Relaxed structures from a DFT study of the aqueous cleavage of the Si-O bond of Si(OH)3-OB(OH)3⁻ (a cluster model of borosilicate glass) by H3PO4; 3 further explicit waters

They can include metastable forms and fragments. Learned potentials proposed many of the starting structures.

The reactants' complex (1 B, 15 H, 14 O, 1 P and 1 Si atoms, charge -1, singlet), relaxed in B3LYP-D4 in a continuum of water:
32
pbc="F F F"
O 2.345 -1.247 -0.425
B 1.19 -1.013 0.433
O 1.159 -1.782 1.659
O -0.048 -1.48 -0.419
O 1.123 0.395 0.712
Si 0.065 1.571 1.017
O -0.646 2.169 -0.329
O 0.872 2.861 1.628
O -1.134 1.035 2.007
O 2.294 0.01 -2.739
P 0.884 0.531 -3.275
O -0.213 -0.356 -2.702
O 0.973 0.662 -4.758
O 0.715 2.01 -2.674
O -0.27 -0.801 3.727
O -2.474 0.725 -1.591
O -2.434 -1.012 0.646
H 2.49 -2.188 -0.598
H 1.172 -2.738 1.508
H -0.103 -1.034 -1.344
H -1.425 1.677 -0.728
H 1.585 2.696 2.262
H -0.843 0.428 2.747
H 2.292 -0.45 -1.842
H -1.74 0.315 -2.111
H -0.945 -1.404 0.019
H 0.296 -1.235 3.035
H 0.346 -0.493 4.408
H 0.284 2.065 -1.781
H -2.702 0.047 -0.925
H -2.923 -1.671 1.162
H -2.184 -0.294 1.271

The products' complex (1 B, 15 H, 14 O, 1 P and 1 Si atoms, charge -1, singlet), relaxed in B3LYP-D4 in a continuum of water:
32
pbc="F F F"
O -0.36 -0.778 -2.791
B -0.174 0.631 -2.466
O -1.063 0.947 -1.235
O -0.633 1.571 -3.461
O 1.241 0.779 -2.119
Si 1.471 -2.09 0.094
O 2.148 -0.624 -0.123
O 2.557 -3.175 0.647
O 0.765 -2.625 -1.264
O -0.735 -0.178 2.65
P -0.979 -1.288 1.672
O -1.803 -2.408 2.467
O -1.665 -0.959 0.376
O 0.406 -2.019 1.357
O -2.177 2.122 2.291
O 1.521 1.291 1.855
O -0.29 2.786 0.395
H -1.269 -0.97 -3.06
H -0.738 1.716 -0.642
H -0.073 1.535 -4.248
H 1.828 -0.068 -0.904
H 3.335 -3.369 0.104
H 0.308 -1.957 -1.855
H 1.485 1.71 -2.02
H 0.762 0.807 2.252
H -1.256 0.165 -0.612
H -2.159 2.622 3.121
H -1.697 1.279 2.486
H 1.872 0.651 1.199
H -2.08 -3.162 1.918
H -1.018 2.713 1.06
H 0.466 2.344 0.856

An intermediate (1 B, 15 H, 14 O, 1 P and 1 Si atoms, charge -1, singlet), relaxed in B3LYP-D4 in a continuum of water:
32
pbc="F F F"
O -0.654 -2.627 -0.588
B -0.639 -1.194 -0.796
O -0.431 -0.765 -2.165
O -2.073 -0.671 -0.351
O 0.356 -0.569 0.045
Si 0.298 0.156 1.55
O -0.416 1.682 1.62
O 1.078 -0.571 2.838
O -1.238 -0.548 2.025
O 1.936 1.019 1.177
P 2.768 1.323 -0.081
O 2.064 2.494 -0.889
O 4.18 1.693 0.183
O 2.659 0.027 -1.001
O -0.046 1.873 -2.325
O -0.985 -3.359 2.033
O -2.177 1.957 -0.572
H -1.274 -3.082 -1.175
H -1.034 -1.188 -2.793
H -2.203 0.304 -0.582
H 0.213 2.395 1.44
H 2.025 -0.374 2.869
H -1.155 -1.498 2.253
H 1.247 2.24 -1.425
H -0.837 -3.186 1.069
H -1.994 -0.658 0.674
H -0.165 0.883 -2.371
H 0.008 2.188 -3.24
H 1.78 -0.406 -0.78
H -0.128 -3.665 2.366
H -1.661 2.017 0.263
H -1.5 2.11 -1.27

An intermediate (1 B, 15 H, 14 O, 1 P and 1 Si atoms, charge -1, singlet), relaxed in B3LYP-D4 in a continuum of water:
32
pbc="F F F"
O -1.711 3.315 -1.912
B -0.968 2.509 -0.981
O -1.859 2.046 0.092
O 0.249 3.104 -0.439
O -0.41 1.261 -1.728
Si 0.358 -0.275 -0.88
O -1.092 -0.537 -0.083
O 1.467 0.737 -0.168
O 0.551 -0.897 -2.398
O 1.541 -2.385 2.265
P 0.816 -2.787 0.922
O 1.245 -4.14 0.482
O 1.11 -1.68 -0.108
O -0.746 -2.735 1.205
O -1.063 1.428 2.691
O 1.428 0.201 2.541
O 1.337 -3.608 -2.4
H -1.125 3.759 -2.54
H -2.782 2.285 -0.072
H -0.98 1.023 -2.476
H -1.635 0.277 0.027
H 1.233 1.696 -0.235
H 0.845 -1.837 -2.414
H 1.472 -1.385 2.463
H 0.532 0.587 2.699
H 0.061 3.628 0.352
H -1.334 1.708 1.785
H -1.044 2.245 3.211
H -1.121 -1.879 0.83
H 1.593 0.43 1.595
H 1.312 -3.901 -1.464
H 0.719 -4.194 -2.861
